Relaxed surfaces of NbScO4 (Cmmm)

Miller indices refer to the conventional cell with roughly a = 6.6 Å, b = 6.7 Å, c = 3.1 Å. A slab's termination, or an adsorbate's site, needn't be the most stable one. Unless it was free, the lattice is the bulk crystal's, which may come from another functional.

A (100) slab (5 Nb, 20 O and 5 Sc atoms), relaxed in r2SCAN with the first 16 atoms held:
30
Lattice="3.1251 0 0 0 6.654 0 0 0 31.1558" pbc="T T F"
Sc 1.563 0 12.154
O 0 1.375 12.154
Nb 0 3.327 12.154
O 0 5.279 12.154
O 1.563 3.327 13.433
O 1.563 0 14.299
Nb 0 0 15.578
O 0 1.952 15.578
Sc 1.563 3.327 15.578
O 0 4.702 15.578
O 1.563 0 16.857
O 1.563 3.327 17.723
Sc 1.563 0 19.002
O 0 1.375 19.002
Nb 0 3.327 19.002
O 0 5.279 19.002
O 1.563 0 7.497
Nb 0 0 8.633
O 0 2 8.599
O 0 4.654 8.599
Sc 1.563 3.327 8.837
O 1.563 0 10.032
O 1.563 3.327 10.867
O 1.563 3.327 20.289
O 1.563 0 21.124
Sc 1.563 3.327 22.319
Nb 0 0 22.523
O 0 2 22.557
O 0 4.654 22.557
O 1.563 0 23.659
